Relaxed point defects in TiB2 (P6/mmm)

Each is one defect in a periodic cell, named by the atoms that it adds and removes. Nearby atoms may have rearranged, and its site needn't be the most stable one. Unless it was free, the lattice is the bulk crystal's, which may come from another functional.

Au in place of one Ti atom (AuB54Ti26), relaxed in PBEsol:
81
Lattice="0 0 9.5538 -9.0522 0 3.1846 -4.5261 -7.8394 -3.1846" pbc="T T T"
B -6.052 -6.955 -1.511
B -4.523 -6.072 -1.512
Au -13.576 -7.838 0.001
Ti -10.563 -7.838 -0.001
Ti -7.544 -7.838 0.008
Ti -9.062 -5.232 0.001
Ti -6.035 -5.218 0.011
Ti -4.511 -2.605 0.001
B -9.056 -6.966 1.595
B -6.039 -6.963 1.593
B -10.559 -6.094 1.601
B -7.549 -6.091 1.593
B -4.523 -6.088 1.593
B -10.558 -4.353 1.594
B -7.544 -4.347 1.592
B -4.523 -4.344 1.594
B -9.052 -3.482 1.586
B -6.035 -3.476 1.592
B -3.011 -3.476 1.595
B -6.03 -1.738 1.586
B -3.016 -1.738 1.601
B -4.523 -0.869 1.593
B -12.047 -6.955 1.673
B -1.526 -0.881 1.674
Ti -13.575 -7.838 3.239
Ti -10.55 -7.838 3.196
Ti -7.548 -7.838 3.176
Ti -12.064 -5.221 3.194
Ti -9.049 -5.211 3.186
Ti -6.034 -5.221 3.178
Ti -10.554 -2.606 3.184
Ti -7.543 -2.606 3.187
Ti -4.536 -2.605 3.186
B -6.052 -6.955 4.698
B -4.523 -6.072 4.698
B -12.06 -6.963 4.778
B -9.042 -6.966 4.777
B -10.549 -6.091 4.778
B -7.539 -6.093 4.771
B -7.54 -4.353 4.778
B -4.525 -4.354 4.77
B -10.554 -4.347 4.779
B -9.046 -3.482 4.786
B -6.032 -3.483 4.778
B -3.018 -3.489 4.776
B -6.033 -1.742 4.786
B -3.023 -1.745 4.778
B -4.53 -0.87 4.78
B -1.513 -0.873 4.778
B -9.049 -1.763 4.858
B -7.52 -0.881 4.857
Ti -13.575 -7.838 6.318
Ti -10.553 -7.838 6.362
Ti -7.534 -7.838 6.372
Ti -12.063 -5.218 6.36
Ti -9.037 -5.232 6.37
Ti -6.029 -5.23 6.369
Ti -10.561 -2.618 6.38
Ti -7.538 -2.615 6.378
Ti -4.523 -2.626 6.37
B -12.046 -6.955 7.883
B -1.526 -0.881 7.882
B -9.049 -6.967 7.962
B -10.557 -6.098 7.955
B -7.542 -6.098 7.97
B -10.561 -4.36 7.961
B -7.537 -4.36 7.964
B -4.52 -4.354 7.97
B -9.049 -3.493 7.963
B -6.028 -3.489 7.964
B -3.014 -3.483 7.963
B -9.049 -1.748 7.963
B -6.023 -1.745 7.962
B -3.013 -1.743 7.955
B -7.534 -0.873 7.963
B -4.516 -0.87 7.961
Ti -10.56 -2.615 9.548
Ti -7.536 -2.618 9.545
Ti -12.069 -5.229 9.556
B -9.049 -1.764 11.067
B -7.52 -0.881 11.068

Au in place of one B atom (AuB53Ti27), relaxed in PBEsol:
81
Lattice="0 0 9.5538 -9.0522 0 3.1846 -4.5261 -7.8394 -3.1846" pbc="T T T"
B -6.25 -7.093 -1.592
Au -4.526 -6.097 -1.592
Ti -6.13 -5.174 0.082
B -11.855 -7.093 1.592
B -9.027 -6.968 1.6
B -6.033 -6.971 1.592
B -10.51 -6.096 1.595
B -7.541 -6.1 1.606
B -4.526 -6.097 1.582
B -10.558 -4.354 1.592
B -7.554 -4.35 1.61
B -4.529 -4.356 1.592
B -9.055 -3.486 1.592
B -6.038 -3.476 1.603
B -3.021 -3.485 1.606
B -3.03 -1.764 1.6
B -6.038 -1.744 1.592
B -4.53 -0.873 1.592
B -1.533 -0.916 1.595
Ti -7.542 -7.838 3.185
Ti -4.526 -7.836 3.185
Ti -9.048 -5.223 3.189
Ti -6.031 -5.228 3.185
Ti -3.021 -5.228 3.185
Ti -10.558 -2.615 3.185
Ti -7.545 -2.618 3.18
Ti -4.526 -2.615 3.185
Ti -6.013 -0.016 3.172
Ti -3.039 -0.016 3.197
Ti -11.977 -5.171 3.267
B -12.069 -6.966 4.777
B -9.052 -6.965 4.777
B -6.036 -6.966 4.777
B -10.553 -6.099 4.788
B -7.552 -6.099 4.766
B -4.526 -6.097 4.787
B -4.523 -4.356 4.777
B -10.551 -4.348 4.795
B -7.553 -4.348 4.759
B -9.052 -3.481 4.777
B -6.031 -3.485 4.763
B -3.015 -3.476 4.766
B -6.022 -1.764 4.769
B -9.052 -1.745 4.777
B -3.015 -1.744 4.777
B -7.519 -0.916 4.774
B -4.523 -0.873 4.777
B -1.514 -0.877 4.788
Ti -6.128 -5.171 6.287
Ti -10.563 -7.838 6.369
Ti -9.056 -5.223 6.365
Ti -10.56 -2.618 6.374
Ti -7.547 -2.615 6.369
Ti -4.523 -2.586 6.357
Ti -6.01 -0.011 6.382
Ti -9.05 -0.108 6.451
B -10.563 -6.1 7.948
B -10.55 -4.35 7.943
B -1.51 -0.867 7.948
B -12.071 -6.971 7.961
B -9.077 -6.968 7.954
B -7.595 -6.096 7.959
B -7.546 -4.354 7.961
B -4.526 -4.107 7.961
B -9.049 -3.486 7.961
B -6.061 -3.44 7.964
B -2.991 -3.44 7.959
B -9.051 -1.754 7.98
B -6.047 -1.72 7.969
B -3.005 -1.72 7.954
B -7.542 -0.867 7.975
B -4.526 -0.867 7.961
Ti -11.975 -5.174 9.472
Ti -10.556 -2.612 9.549
Ti -3.042 -0.011 9.541
Ti -9.052 -5.223 9.554
Ti -7.548 -2.612 9.558
Ti -4.529 -2.586 9.566
B -9.053 -1.754 11.128
B -7.538 -0.877 11.135
Ti -9.054 -0.108 12.656
